Relaxed structures from a DFT study of Si2H6 adsorbed on Mo(110) precovered with 6.2 I per nm²

They can include metastable forms and reference structures, such as a clean host or a free molecule. Learned potentials proposed many of the starting structures, and made any amorphous part.

A slab (I7Mo64), relaxed in rev-vdW-DF2 with the first 32 atoms held:
71
Lattice="10.9074 0 0 -3.6358 10.2836 0 0 0 22.5" pbc="T T F"
Mo 0 0 6
Mo 2.727 0 6
Mo 5.454 0 6
Mo 8.181 0 6
Mo -0.909 2.571 6
Mo 1.818 2.571 6
Mo 4.545 2.571 6
Mo 7.272 2.571 6
Mo -1.818 5.142 6
Mo 0.909 5.142 6
Mo 3.636 5.142 6
Mo 6.363 5.142 6
Mo -2.727 7.713 6
Mo 0 7.713 6
Mo 2.727 7.713 6
Mo 5.454 7.713 6
Mo 0.909 1.285 8.226
Mo 3.636 1.285 8.226
Mo 6.363 1.285 8.226
Mo 9.089 1.285 8.226
Mo 0 3.856 8.226
Mo 2.727 3.856 8.226
Mo 5.454 3.856 8.226
Mo 8.181 3.856 8.226
Mo -0.909 6.427 8.226
Mo 1.818 6.427 8.226
Mo 4.545 6.427 8.226
Mo 7.272 6.427 8.226
Mo -1.818 8.998 8.226
Mo 0.909 8.998 8.226
Mo 3.636 8.998 8.226
Mo 6.363 8.998 8.226
Mo 0.001 0.013 10.436
Mo 3.634 5.129 10.436
Mo 2.745 7.712 10.425
Mo 8.162 7.713 10.425
Mo -0.901 2.56 10.46
Mo 1.818 2.571 10.471
Mo 4.536 2.582 10.46
Mo 7.272 2.571 10.456
Mo -1.815 5.148 10.484
Mo 0.91 5.148 10.454
Mo 6.372 5.147 10.487
Mo 0 7.713 10.478
Mo 5.454 7.713 10.454
Mo -0.91 10.277 10.454
Mo 1.815 10.277 10.483
Mo 4.535 10.279 10.487
Mo 4.48 6.456 12.549
Mo 6.428 8.97 12.548
Mo 0.93 1.263 12.564
Mo 6.316 1.341 12.574
Mo 8.228 3.801 12.574
Mo 2.706 3.879 12.564
Mo 1.841 6.412 12.64
Mo -1.006 6.476 12.578
Mo 1.006 8.949 12.578
Mo -1.841 9.014 12.64
Mo 3.625 1.283 12.742
Mo 9.075 1.293 12.713
Mo 5.468 3.848 12.712
Mo 0.01 3.858 12.743
Mo 7.261 6.403 12.759
Mo 3.646 9.021 12.757
I 0.375 5.79 14.943
I 5.461 7.709 14.872
I -0.373 9.635 14.943
I -0.15 1.969 14.997
I 3.788 3.173 14.996
I 7.126 0.536 15.063
I 7.425 4.598 15.067

A slab (I7Mo64), relaxed in rev-vdW-DF2 with the first 32 atoms held:
71
Lattice="10.9074 0 0 -3.6358 10.2836 0 0 0 22.5" pbc="T T F"
Mo 0 0 6
Mo 2.727 0 6
Mo 5.454 0 6
Mo 8.181 0 6
Mo -0.909 2.571 6
Mo 1.818 2.571 6
Mo 4.545 2.571 6
Mo 7.272 2.571 6
Mo -1.818 5.142 6
Mo 0.909 5.142 6
Mo 3.636 5.142 6
Mo 6.363 5.142 6
Mo -2.727 7.713 6
Mo 0 7.713 6
Mo 2.727 7.713 6
Mo 5.454 7.713 6
Mo 0.909 1.285 8.226
Mo 3.636 1.285 8.226
Mo 6.363 1.285 8.226
Mo 9.089 1.285 8.226
Mo 0 3.856 8.226
Mo 2.727 3.856 8.226
Mo 5.454 3.856 8.226
Mo 8.181 3.856 8.226
Mo -0.909 6.427 8.226
Mo 1.818 6.427 8.226
Mo 4.545 6.427 8.226
Mo 7.272 6.427 8.226
Mo -1.818 8.998 8.226
Mo 0.909 8.998 8.226
Mo 3.636 8.998 8.226
Mo 6.363 8.998 8.226
Mo 8.17 0.008 10.404
Mo -0.903 2.56 10.448
Mo 2.739 7.711 10.448
Mo 5.451 0.02 10.468
Mo 1.821 2.568 10.476
Mo 4.527 2.583 10.474
Mo 7.252 2.567 10.468
Mo 3.639 5.141 10.476
Mo 6.376 5.131 10.461
Mo 9.086 5.14 10.47
Mo 0.894 5.152 10.453
Mo 0.001 7.717 10.47
Mo 5.465 7.702 10.472
Mo 8.169 7.721 10.46
Mo -3.622 10.276 10.472
Mo -0.894 10.275 10.461
Mo -0.962 6.465 12.548
Mo 6.28 9.057 12.533
Mo 0.972 1.256 12.577
Mo 6.412 1.251 12.565
Mo 9.075 1.308 12.645
Mo 8.216 3.809 12.556
Mo 2.655 3.907 12.569
Mo 4.593 6.378 12.577
Mo 0.965 8.981 12.556
Mo 3.61 9.005 12.645
Mo -0.006 3.842 12.743
Mo 1.829 6.438 12.743
Mo 3.64 1.297 12.76
Mo 5.444 3.849 12.76
Mo 7.265 6.416 12.756
Mo -1.809 9.008 12.756
I -0.352 1.894 14.975
I 3.668 3.191 15.005
I 7.201 4.501 15.011
I 0.129 5.694 14.967
I 3.55 7.413 14.974
I 7.362 8.292 14.955
I -0.026 9.707 15.011

A slab (I7Mo64), relaxed in rev-vdW-DF2 with the first 32 atoms held:
71
Lattice="10.9074 0 0 -3.6358 10.2836 0 0 0 22.5" pbc="T T F"
Mo 0 0 6
Mo 2.727 0 6
Mo 5.454 0 6
Mo 8.181 0 6
Mo -0.909 2.571 6
Mo 1.818 2.571 6
Mo 4.545 2.571 6
Mo 7.272 2.571 6
Mo -1.818 5.142 6
Mo 0.909 5.142 6
Mo 3.636 5.142 6
Mo 6.363 5.142 6
Mo -2.727 7.713 6
Mo 0 7.713 6
Mo 2.727 7.713 6
Mo 5.454 7.713 6
Mo 0.909 1.285 8.226
Mo 3.636 1.285 8.226
Mo 6.363 1.285 8.226
Mo 9.089 1.285 8.226
Mo 0 3.856 8.226
Mo 2.727 3.856 8.226
Mo 5.454 3.856 8.226
Mo 8.181 3.856 8.226
Mo -0.909 6.427 8.226
Mo 1.818 6.427 8.226
Mo 4.545 6.427 8.226
Mo 7.272 6.427 8.226
Mo -1.818 8.998 8.226
Mo 0.909 8.998 8.226
Mo 3.636 8.998 8.226
Mo 6.363 8.998 8.226
Mo 5.465 0.012 10.439
Mo 1.814 2.57 10.421
Mo 4.526 2.566 10.436
Mo 9.076 5.12 10.437
Mo 4.553 10.27 10.445
Mo -0.91 2.573 10.469
Mo 7.287 2.583 10.454
Mo 3.623 5.144 10.459
Mo 6.363 5.139 10.457
Mo 0.93 5.151 10.466
Mo -2.728 7.737 10.454
Mo 0.014 7.709 10.461
Mo 2.719 7.708 10.482
Mo 5.445 7.712 10.484
Mo -3.626 10.278 10.482
Mo -0.903 10.278 10.482
Mo 5.454 3.889 12.549
Mo 0.947 1.246 12.643
Mo 6.392 1.257 12.6
Mo 9.036 1.321 12.596
Mo 3.568 1.362 12.605
Mo -0.016 3.812 12.572
Mo 2.757 3.833 12.641
Mo -0.936 6.406 12.565
Mo 7.301 6.408 12.577
Mo 4.54 6.481 12.647
Mo -1.796 8.954 12.645
Mo 3.606 9.049 12.609
Mo 8.173 3.867 12.735
Mo 1.822 6.398 12.717
Mo 0.962 9.007 12.678
Mo 6.383 8.997 12.734
I 6.596 4.955 14.915
I 0.096 7.453 14.91
I 4.941 0.786 14.963
I 9.653 2.823 14.952
I 4.63 8.262 15.018
I -2.845 9.955 15.031
I 2.528 4.72 15.207

A slab (I7Mo64), relaxed in rev-vdW-DF2 with the first 32 atoms held:
71
Lattice="10.9074 0 0 -3.6358 10.2836 0 0 0 22.5" pbc="T T F"
Mo 0 0 6
Mo 2.727 0 6
Mo 5.454 0 6
Mo 8.181 0 6
Mo -0.909 2.571 6
Mo 1.818 2.571 6
Mo 4.545 2.571 6
Mo 7.272 2.571 6
Mo -1.818 5.142 6
Mo 0.909 5.142 6
Mo 3.636 5.142 6
Mo 6.363 5.142 6
Mo -2.727 7.713 6
Mo 0 7.713 6
Mo 2.727 7.713 6
Mo 5.454 7.713 6
Mo 0.909 1.285 8.226
Mo 3.636 1.285 8.226
Mo 6.363 1.285 8.226
Mo 9.089 1.285 8.226
Mo 0 3.856 8.226
Mo 2.727 3.856 8.226
Mo 5.454 3.856 8.226
Mo 8.181 3.856 8.226
Mo -0.909 6.427 8.226
Mo 1.818 6.427 8.226
Mo 4.545 6.427 8.226
Mo 7.272 6.427 8.226
Mo -1.818 8.998 8.226
Mo 0.909 8.998 8.226
Mo 3.636 8.998 8.226
Mo 6.363 8.998 8.226
Mo -0.902 2.554 10.426
Mo 1.83 2.577 10.436
Mo -2.733 7.73 10.425
Mo 5.443 7.707 10.435
Mo 0 0 10.454
Mo 5.453 0 10.455
Mo 8.182 0.011 10.486
Mo 4.533 2.575 10.461
Mo 7.277 2.575 10.484
Mo -1.818 5.142 10.477
Mo 0.904 5.138 10.454
Mo 3.636 5.142 10.471
Mo 6.368 5.145 10.454
Mo -0.006 7.708 10.483
Mo 2.74 7.709 10.461
Mo -0.91 10.273 10.486
Mo 0.862 1.339 12.547
Mo 6.409 8.945 12.547
Mo 6.296 1.309 12.576
Mo 0.024 3.841 12.639
Mo 8.258 3.783 12.577
Mo 2.7 3.87 12.566
Mo 4.573 6.414 12.566
Mo 7.249 6.443 12.639
Mo -0.987 6.501 12.577
Mo 0.975 8.972 12.573
Mo 3.65 1.274 12.714
Mo 5.454 3.868 12.742
Mo 1.821 6.416 12.743
Mo 3.623 9.008 12.707
Mo 9.071 1.269 12.76
Mo -1.8 9.017 12.757
I 10.904 0 14.869
I 7.154 4.853 14.943
I 0.122 5.433 14.942
I 3.727 3.083 14.997
I 3.545 7.209 14.995
I 7.322 0.836 15.072
I -0.05 9.468 15.063

A slab (H6I7Mo64Si2), relaxed in rev-vdW-DF2 with the first 32 atoms held:
79
Lattice="10.9074 0 0 -3.6358 10.2836 0 0 0 27.5" pbc="T T F"
Mo 0 0 6
Mo 2.727 0 6
Mo 5.454 0 6
Mo 8.181 0 6
Mo -0.909 2.571 6
Mo 1.818 2.571 6
Mo 4.545 2.571 6
Mo 7.272 2.571 6
Mo -1.818 5.142 6
Mo 0.909 5.142 6
Mo 3.636 5.142 6
Mo 6.363 5.142 6
Mo -2.727 7.713 6
Mo 0 7.713 6
Mo 2.727 7.713 6
Mo 5.454 7.713 6
Mo 0.909 1.285 8.226
Mo 3.636 1.285 8.226
Mo 6.363 1.285 8.226
Mo 9.089 1.285 8.226
Mo 0 3.856 8.226
Mo 2.727 3.856 8.226
Mo 5.454 3.856 8.226
Mo 8.181 3.856 8.226
Mo -0.909 6.427 8.226
Mo 1.818 6.427 8.226
Mo 4.545 6.427 8.226
Mo 7.272 6.427 8.226
Mo -1.818 8.998 8.226
Mo 0.909 8.998 8.226
Mo 3.636 8.998 8.226
Mo 6.363 8.998 8.226
Mo 8.163 0.012 10.414
Mo -0.907 2.564 10.448
Mo 2.735 7.713 10.447
Mo 5.451 0.018 10.474
Mo 1.822 2.571 10.472
Mo 4.542 2.574 10.49
Mo 7.253 2.568 10.477
Mo 3.638 5.137 10.473
Mo 6.378 5.133 10.46
Mo 9.083 5.141 10.471
Mo 0.891 5.154 10.452
Mo -0.002 7.717 10.469
Mo 5.466 7.702 10.462
Mo 8.168 7.724 10.451
Mo -3.622 10.278 10.462
Mo -0.894 10.273 10.457
Mo -0.967 6.466 12.545
Mo 6.274 9.06 12.522
Mo 6.428 1.233 12.641
Mo 0.973 1.258 12.569
Mo 9.095 1.316 12.639
Mo 8.213 3.81 12.564
Mo 2.653 3.908 12.572
Mo 4.59 6.378 12.57
Mo 0.962 8.979 12.557
Mo 3.608 8.978 12.635
Mo 3.63 1.291 12.744
Mo -0.006 3.846 12.743
Mo 5.445 3.859 12.749
Mo 1.824 6.435 12.743
Mo 7.258 6.429 12.749
Mo -1.825 9.011 12.742
H 6.395 0.95 14.819
I -0.293 1.929 14.966
I 3.695 3.172 15.005
I 7.198 4.613 14.983
I 0.111 5.708 14.971
I 3.536 7.354 14.974
I 7.321 8.334 14.957
I -0.099 9.675 14.987
H 4.614 10.181 16.049
Si 7.086 0.815 16.181
H 7.579 2.165 16.581
H 1.675 8.896 17.753
Si 5.674 0.052 17.9
H 4.431 0.873 18.005
H 6.456 0.215 19.167

A slab (H6I7Mo64Si2), relaxed in rev-vdW-DF2 with the first 32 atoms held:
79
Lattice="10.9074 0 0 -3.6358 10.2836 0 0 0 27.5" pbc="T T F"
Mo 0 0 6
Mo 2.727 0 6
Mo 5.454 0 6
Mo 8.181 0 6
Mo -0.909 2.571 6
Mo 1.818 2.571 6
Mo 4.545 2.571 6
Mo 7.272 2.571 6
Mo -1.818 5.142 6
Mo 0.909 5.142 6
Mo 3.636 5.142 6
Mo 6.363 5.142 6
Mo -2.727 7.713 6
Mo 0 7.713 6
Mo 2.727 7.713 6
Mo 5.454 7.713 6
Mo 0.909 1.285 8.226
Mo 3.636 1.285 8.226
Mo 6.363 1.285 8.226
Mo 9.089 1.285 8.226
Mo 0 3.856 8.226
Mo 2.727 3.856 8.226
Mo 5.454 3.856 8.226
Mo 8.181 3.856 8.226
Mo -0.909 6.427 8.226
Mo 1.818 6.427 8.226
Mo 4.545 6.427 8.226
Mo 7.272 6.427 8.226
Mo -1.818 8.998 8.226
Mo 0.909 8.998 8.226
Mo 3.636 8.998 8.226
Mo 6.363 8.998 8.226
Mo 0.001 0.014 10.435
Mo 3.635 5.13 10.438
Mo 2.745 7.712 10.426
Mo 8.162 7.714 10.425
Mo -0.9 2.56 10.459
Mo 1.818 2.571 10.47
Mo 4.535 2.582 10.459
Mo 7.272 2.571 10.457
Mo -1.815 5.148 10.483
Mo 0.91 5.148 10.455
Mo 6.372 5.147 10.487
Mo 0 7.712 10.477
Mo 5.453 7.713 10.454
Mo -0.911 10.277 10.453
Mo 1.815 10.277 10.483
Mo 4.535 10.279 10.487
Mo 6.429 8.972 12.547
Mo 0.931 1.263 12.562
Mo 6.312 1.343 12.57
Mo 8.23 3.799 12.573
Mo 2.704 3.88 12.563
Mo 1.839 6.411 12.645
Mo -1.007 6.476 12.575
Mo 4.478 6.457 12.552
Mo 1.007 8.948 12.579
Mo -1.839 9.015 12.639
Mo 3.625 1.282 12.741
Mo 9.075 1.293 12.72
Mo 0.009 3.857 12.742
Mo 5.469 3.852 12.717
Mo 7.261 6.404 12.756
Mo 3.646 9.022 12.758
I 0.353 5.776 14.94
I 5.47 7.719 14.872
I -0.367 9.629 14.945
I 7.152 0.56 15.05
I -0.14 1.965 15
I 3.785 3.154 14.988
I 7.404 4.595 15.059
H 2.409 7.937 16.405
H 4.697 5.345 17.626
Si 2.66 7.791 17.868
H 2.408 4.611 17.958
H 3.679 8.805 18.279
Si 3.426 5.63 18.36
H 1.388 8.068 18.602
H 3.684 5.493 19.825

A slab (H6I7Mo64Si2), relaxed in rev-vdW-DF2 with the first 32 atoms held:
79
Lattice="10.9074 0 0 -3.6358 10.2836 0 0 0 27.5" pbc="T T F"
Mo 0 0 6
Mo 2.727 0 6
Mo 5.454 0 6
Mo 8.181 0 6
Mo -0.909 2.571 6
Mo 1.818 2.571 6
Mo 4.545 2.571 6
Mo 7.272 2.571 6
Mo -1.818 5.142 6
Mo 0.909 5.142 6
Mo 3.636 5.142 6
Mo 6.363 5.142 6
Mo -2.727 7.713 6
Mo 0 7.713 6
Mo 2.727 7.713 6
Mo 5.454 7.713 6
Mo 0.909 1.285 8.226
Mo 3.636 1.285 8.226
Mo 6.363 1.285 8.226
Mo 9.089 1.285 8.226
Mo 0 3.856 8.226
Mo 2.727 3.856 8.226
Mo 5.454 3.856 8.226
Mo 8.181 3.856 8.226
Mo -0.909 6.427 8.226
Mo 1.818 6.427 8.226
Mo 4.545 6.427 8.226
Mo 7.272 6.427 8.226
Mo -1.818 8.998 8.226
Mo 0.909 8.998 8.226
Mo 3.636 8.998 8.226
Mo 6.363 8.998 8.226
Mo 0.002 0.014 10.435
Mo 3.635 5.13 10.438
Mo 2.745 7.712 10.426
Mo 8.162 7.714 10.425
Mo -0.899 2.56 10.459
Mo 1.819 2.571 10.47
Mo 4.535 2.582 10.46
Mo 7.272 2.571 10.457
Mo -1.815 5.148 10.483
Mo 0.911 5.148 10.455
Mo 6.372 5.147 10.487
Mo 0.001 7.712 10.477
Mo 5.454 7.713 10.454
Mo -0.91 10.277 10.453
Mo 1.815 10.277 10.483
Mo 4.536 10.279 10.487
Mo 6.429 8.972 12.546
Mo 0.932 1.263 12.562
Mo 6.312 1.343 12.57
Mo 8.231 3.799 12.574
Mo 2.705 3.88 12.564
Mo 1.84 6.411 12.644
Mo -1.007 6.476 12.576
Mo 4.478 6.457 12.552
Mo 1.007 8.948 12.578
Mo -1.839 9.015 12.639
Mo 3.626 1.282 12.742
Mo 9.075 1.293 12.72
Mo 0.01 3.857 12.742
Mo 5.469 3.852 12.717
Mo 7.262 6.404 12.756
Mo 3.646 9.022 12.758
I 0.356 5.776 14.941
I 5.473 7.72 14.871
I -0.367 9.629 14.945
I 7.152 0.559 15.049
I -0.14 1.965 14.999
I 3.785 3.154 14.989
I 7.405 4.595 15.06
H 2.407 7.926 16.433
H 4.794 5.38 17.584
Si 2.725 7.795 17.886
H 2.531 4.612 18.007
H 3.744 8.829 18.245
Si 3.546 5.651 18.362
H 1.481 8.057 18.673
H 3.86 5.531 19.817

A slab (H6I7Mo64Si2), relaxed in rev-vdW-DF2 with the first 32 atoms held:
79
Lattice="10.9074 0 0 -3.6358 10.2836 0 0 0 27.5" pbc="T T F"
Mo 0 0 6
Mo 2.727 0 6
Mo 5.454 0 6
Mo 8.181 0 6
Mo -0.909 2.571 6
Mo 1.818 2.571 6
Mo 4.545 2.571 6
Mo 7.272 2.571 6
Mo -1.818 5.142 6
Mo 0.909 5.142 6
Mo 3.636 5.142 6
Mo 6.363 5.142 6
Mo -2.727 7.713 6
Mo 0 7.713 6
Mo 2.727 7.713 6
Mo 5.454 7.713 6
Mo 0.909 1.285 8.226
Mo 3.636 1.285 8.226
Mo 6.363 1.285 8.226
Mo 9.089 1.285 8.226
Mo 0 3.856 8.226
Mo 2.727 3.856 8.226
Mo 5.454 3.856 8.226
Mo 8.181 3.856 8.226
Mo -0.909 6.427 8.226
Mo 1.818 6.427 8.226
Mo 4.545 6.427 8.226
Mo 7.272 6.427 8.226
Mo -1.818 8.998 8.226
Mo 0.909 8.998 8.226
Mo 3.636 8.998 8.226
Mo 6.363 8.998 8.226
Mo 8.182 0.014 10.435
Mo 0.907 5.13 10.437
Mo 0.018 7.712 10.425
Mo 5.435 7.713 10.425
Mo -0.909 2.571 10.471
Mo 1.809 2.582 10.46
Mo 4.545 2.571 10.457
Mo 7.281 2.56 10.459
Mo -1.816 5.148 10.455
Mo 3.645 5.146 10.487
Mo 6.365 5.148 10.483
Mo -2.726 7.712 10.477
Mo 2.727 7.713 10.454
Mo -0.912 10.277 10.483
Mo 1.809 10.279 10.487
Mo 7.27 10.278 10.454
Mo 1.752 6.455 12.549
Mo 3.702 8.972 12.546
Mo 3.585 1.342 12.571
Mo 9.112 1.263 12.563
Mo 5.502 3.8 12.574
Mo -0.02 3.879 12.566
Mo -0.887 6.411 12.643
Mo 7.174 6.476 12.576
Mo -1.721 8.949 12.577
Mo 6.339 9.014 12.637
Mo 0.899 1.284 12.742
Mo 6.349 1.292 12.718
Mo 2.741 3.85 12.717
Mo 8.191 3.858 12.743
Mo 4.534 6.404 12.758
Mo 0.919 9.021 12.757
I 8.541 5.782 14.941
I 2.74 7.712 14.869
I -3.1 9.633 14.94
I 8.039 1.967 14.999
I 1.059 3.172 15.001
I 4.423 0.554 15.052
I 4.688 4.598 15.063
H -0.36 7.838 16.58
H 2.198 0.872 17.861
Si -0.131 8.231 18.002
H 1.281 8.701 18.143
H -3.028 9.457 18.55
Si -1.613 9.919 18.682
H -0.315 7.024 18.865
H -1.359 10.259 20.114

A slab (H6I7Mo64Si2), relaxed in rev-vdW-DF2 with the first 32 atoms held:
79
Lattice="10.9074 0 0 -3.6358 10.2836 0 0 0 27.5" pbc="T T F"
Mo 0 0 6
Mo 2.727 0 6
Mo 5.454 0 6
Mo 8.181 0 6
Mo -0.909 2.571 6
Mo 1.818 2.571 6
Mo 4.545 2.571 6
Mo 7.272 2.571 6
Mo -1.818 5.142 6
Mo 0.909 5.142 6
Mo 3.636 5.142 6
Mo 6.363 5.142 6
Mo -2.727 7.713 6
Mo 0 7.713 6
Mo 2.727 7.713 6
Mo 5.454 7.713 6
Mo 0.909 1.285 8.226
Mo 3.636 1.285 8.226
Mo 6.363 1.285 8.226
Mo 9.089 1.285 8.226
Mo 0 3.856 8.226
Mo 2.727 3.856 8.226
Mo 5.454 3.856 8.226
Mo 8.181 3.856 8.226
Mo -0.909 6.427 8.226
Mo 1.818 6.427 8.226
Mo 4.545 6.427 8.226
Mo 7.272 6.427 8.226
Mo -1.818 8.998 8.226
Mo 0.909 8.998 8.226
Mo 3.636 8.998 8.226
Mo 6.363 8.998 8.226
Mo 1.806 2.564 10.434
Mo 4.537 2.588 10.424
Mo 2.734 7.696 10.426
Mo 5.465 7.718 10.438
Mo 0 0 10.47
Mo 2.732 0.003 10.454
Mo 5.454 0 10.477
Mo -0.895 2.567 10.459
Mo 7.267 2.567 10.483
Mo -1.818 5.142 10.456
Mo 3.636 5.142 10.454
Mo 6.361 5.131 10.488
Mo 0.91 5.153 10.486
Mo 0.005 7.717 10.484
Mo 8.168 7.717 10.461
Mo 4.54 10.281 10.455
Mo 2.771 3.803 12.544
Mo 0.938 1.271 12.563
Mo 3.612 1.3 12.639
Mo 6.282 1.364 12.574
Mo 8.25 3.83 12.573
Mo -0.977 6.453 12.575
Mo 4.494 6.481 12.551
Mo 0.988 8.924 12.578
Mo 3.66 8.984 12.643
Mo 6.335 9.01 12.566
Mo 9.094 1.277 12.741
Mo -0.012 3.866 12.712
Mo 7.284 6.416 12.718
Mo -1.82 9.008 12.742
Mo 5.472 3.874 12.759
Mo 1.799 6.41 12.758
I 7.402 0.32 14.932
I 3.644 5.111 14.868
I -0.116 9.992 14.944
I -0.08 2.06 14.998
I 7.357 8.23 15.001
I 7.23 4.335 15.062
I 0.052 5.955 15.063
H 2.506 7.797 16.388
Si 2.895 8.041 17.808
H 4.358 8.352 17.854
H 5.525 0.793 17.964
H 2.651 6.79 18.59
H 0.18 9.487 18.626
Si 1.638 9.805 18.709
H 1.997 10.015 20.143

A slab (H6I7Mo64Si2), relaxed in rev-vdW-DF2 with the first 32 atoms held:
79
Lattice="10.9074 0 0 -3.6358 10.2836 0 0 0 27.5" pbc="T T F"
Mo 0 0 6
Mo 2.727 0 6
Mo 5.454 0 6
Mo 8.181 0 6
Mo -0.909 2.571 6
Mo 1.818 2.571 6
Mo 4.545 2.571 6
Mo 7.272 2.571 6
Mo -1.818 5.142 6
Mo 0.909 5.142 6
Mo 3.636 5.142 6
Mo 6.363 5.142 6
Mo -2.727 7.713 6
Mo 0 7.713 6
Mo 2.727 7.713 6
Mo 5.454 7.713 6
Mo 0.909 1.285 8.226
Mo 3.636 1.285 8.226
Mo 6.363 1.285 8.226
Mo 9.089 1.285 8.226
Mo 0 3.856 8.226
Mo 2.727 3.856 8.226
Mo 5.454 3.856 8.226
Mo 8.181 3.856 8.226
Mo -0.909 6.427 8.226
Mo 1.818 6.427 8.226
Mo 4.545 6.427 8.226
Mo 7.272 6.427 8.226
Mo -1.818 8.998 8.226
Mo 0.909 8.998 8.226
Mo 3.636 8.998 8.226
Mo 6.363 8.998 8.226
Mo -0.902 2.554 10.425
Mo 1.83 2.576 10.436
Mo -2.734 7.73 10.425
Mo 5.443 7.707 10.436
Mo 0 0 10.454
Mo 5.453 0.001 10.457
Mo 8.182 0.011 10.486
Mo 4.531 2.576 10.459
Mo 7.276 2.575 10.484
Mo -1.818 5.142 10.478
Mo 0.904 5.139 10.454
Mo 3.636 5.142 10.471
Mo 6.368 5.145 10.455
Mo -0.006 7.708 10.483
Mo 2.741 7.707 10.459
Mo -0.911 10.274 10.487
Mo 0.859 1.338 12.549
Mo 6.41 8.945 12.549
Mo 6.293 1.312 12.575
Mo 0.023 3.84 12.64
Mo 8.259 3.781 12.575
Mo 2.698 3.87 12.563
Mo 4.572 6.416 12.565
Mo 7.249 6.443 12.641
Mo -0.987 6.502 12.578
Mo 0.983 8.967 12.567
Mo 3.647 1.275 12.72
Mo 5.451 3.867 12.743
Mo 1.82 6.417 12.743
Mo 3.626 9.009 12.716
Mo 9.071 1.268 12.758
Mo -1.8 9.015 12.757
I 7.146 4.84 14.937
I 0.116 5.432 14.945
I -3.634 10.281 14.874
I 3.721 3.096 14.999
I 3.549 7.198 15.001
I -0.039 9.509 15.041
I 7.321 0.812 15.064
H -2.414 7.618 16.709
H 1.147 7.303 17.777
H 8.784 5.674 18.132
Si -2.044 7.166 18.084
H 0.205 9.37 18.629
Si 0.11 7.88 18.684
H 7.867 7.723 19.05
H 0.405 7.439 20.082
